Relaxed point defects in Cu2InBSe4 (I-4)

Each is one defect in a periodic cell, named by the atoms that it adds and removes. Nearby atoms may have rearranged, and its site needn't be the most stable one. Unless it was free, the lattice is the bulk crystal's, which may come from another functional.

As in place of one Se atom (AsB6Cu12In6Se23, charge -1), loosely relaxed in r2SCAN:
48
Lattice="2.7566 -8.2697 -5.4174 2.7566 8.2697 -5.4174 8.2697 -2.7566 5.4174" pbc="T T T"
Se 6.969 -1.14 -9.285
Cu 5.516 -2.753 -8.132
B 8.27 0.007 -8.095
Se 3.9 -1.305 -6.955
Se 3.891 4.202 -6.969
Se 9.412 -1.313 -6.946
Se 7.129 1.311 -6.935
In 5.56 -5.516 -5.429
Cu 2.773 -2.758 -5.419
Cu 8.308 -2.797 -5.42
In 5.505 -0.002 -5.38
In 5.523 5.499 -5.412
Se 6.829 -7.151 -3.862
Se 4.21 -3.909 -3.886
Se 9.75 -3.906 -3.872
Se 6.836 -1.652 -3.9
Se 12.349 -1.62 -3.872
Se 4.174 1.634 -3.91
Se 9.732 1.626 -3.883
Se 6.82 3.894 -3.875
Cu 2.76 -5.508 -2.724
Cu 8.273 -5.505 -2.724
B 5.521 -2.759 -2.709
B 11.024 -2.749 -2.694
Cu 2.764 0.003 -2.732
Cu 8.211 0.066 -2.685
B 5.529 2.72 -2.685
Cu 8.274 5.5 -2.715
Se 9.876 -1.425 -1.569
As 6.59 1.363 -1.568
Se 4.384 4.074 -1.557
Se 9.905 -6.958 -1.542
Se 6.649 -4.073 -1.54
Se 4.378 -1.456 -1.546
Se 1.148 1.439 -1.535
Se 9.908 4.073 -1.523
In 8.17 2.682 -0.097
In 8.28 -8.255 0.009
Cu 5.522 -5.506 0.014
In 8.27 -2.73 -0.012
Cu 0.024 -0.004 0.011
Cu 5.533 0.015 0.003
Cu 10.992 0.019 -0.008
Se 9.59 -4.366 1.524
Se 9.572 1.168 1.541
Se 6.966 -1.147 1.558
B 8.277 -5.485 2.721
B 8.299 0.01 2.714

As in place of one Se atom (AsB6Cu12In6Se23, charge +1), loosely relaxed in r2SCAN:
48
Lattice="2.7566 -8.2697 -5.4174 2.7566 8.2697 -5.4174 8.2697 -2.7566 5.4174" pbc="T T T"
Se 6.965 -1.131 -9.275
Cu 5.518 -2.758 -8.148
Se 3.89 -1.322 -6.96
Se 9.418 -1.308 -6.961
Se 7.155 1.31 -6.957
Se 3.882 4.203 -6.97
Cu 2.781 -8.251 -5.399
In 5.525 -5.503 -5.443
Cu 8.281 -2.768 -5.435
Cu 2.761 -2.748 -5.41
In 5.501 0.008 -5.427
In 11.02 -0.002 -5.393
In 5.492 5.524 -5.421
Se 6.848 -7.135 -3.901
Se 4.207 -3.889 -3.88
Se 9.727 -3.899 -3.879
Se 6.827 -1.63 -3.869
Se 12.353 -1.622 -3.853
Se 4.181 1.642 -3.931
Se 6.829 3.901 -3.901
Se 9.677 1.627 -3.829
B 5.549 2.721 -2.753
B 5.534 -8.26 -2.705
Cu 2.763 -5.495 -2.726
Cu 8.282 -5.512 -2.727
B 5.523 -2.774 -2.692
B 11.031 -2.765 -2.703
Cu 2.765 0.014 -2.735
Cu 8.235 -0.001 -2.682
B 11.012 2.781 -2.668
Se 4.367 -1.456 -1.563
Se 1.138 1.437 -1.552
As 6.602 1.382 -1.593
Se 4.4 4.062 -1.572
Se 9.889 -6.957 -1.52
Se 6.657 -4.083 -1.541
Se 9.891 -1.45 -1.55
Se 9.893 4.099 -1.518
In 8.189 2.71 -0.092
Cu 5.536 -5.514 0.007
In 8.263 -2.749 0.011
Cu 5.54 -0.002 -0.04
Cu 10.981 0.043 -0.015
Se 9.571 -4.392 1.548
Se 6.957 -1.124 1.547
Se 9.56 1.162 1.549
Cu 5.518 -2.756 2.697
B 8.275 0.017 2.721

As in place of one Se atom (AsB6Cu12In6Se23, atomic moments summing to 0.8 μB), loosely relaxed in r2SCAN:
48
Lattice="2.7566 -8.2697 -5.4174 2.7566 8.2697 -5.4174 8.2697 -2.7566 5.4174" pbc="T T T"
Se 6.966 -1.134 -9.279
Cu 5.515 -2.754 -8.136
Se 3.897 -1.314 -6.956
Se 9.42 -1.302 -6.952
Se 7.15 1.311 -6.953
Se 3.893 4.198 -6.966
Cu 2.785 -8.26 -5.402
In 5.532 -5.509 -5.431
Cu 2.769 -2.753 -5.412
Cu 8.293 -2.77 -5.429
In 5.506 0.012 -5.411
In 11.031 0.003 -5.402
In 5.507 5.503 -5.409
Se 6.848 -7.138 -3.891
Se 4.212 -3.902 -3.883
Se 9.734 -3.897 -3.88
Se 6.828 -1.642 -3.88
Se 12.354 -1.622 -3.864
Se 4.167 1.642 -3.914
Se 6.831 3.893 -3.884
Se 9.702 1.629 -3.846
B 5.533 -8.261 -2.699
Cu 2.767 -5.507 -2.727
Cu 8.279 -5.506 -2.728
B 5.519 -2.772 -2.694
B 11.034 -2.762 -2.704
Cu 2.765 0.004 -2.728
Cu 8.23 0.017 -2.685
B 5.535 2.726 -2.713
B 11.023 2.783 -2.67
Se 9.888 -1.449 -1.557
As 6.605 1.376 -1.584
Se 4.391 4.066 -1.556
Se 9.893 -6.954 -1.529
Se 6.658 -4.08 -1.536
Se 4.365 -1.471 -1.549
Se 1.148 1.439 -1.54
Se 9.901 4.091 -1.516
In 8.186 2.708 -0.078
Cu 5.53 -5.51 0.009
In 8.268 -2.746 -0.002
Cu 5.542 -0.017 -0.025
Cu 10.983 0.032 -0.013
Se 9.579 -4.383 1.541
Se 6.97 -1.142 1.555
Se 9.568 1.161 1.552
Cu 5.518 -2.759 2.703
B 8.287 0.013 2.728
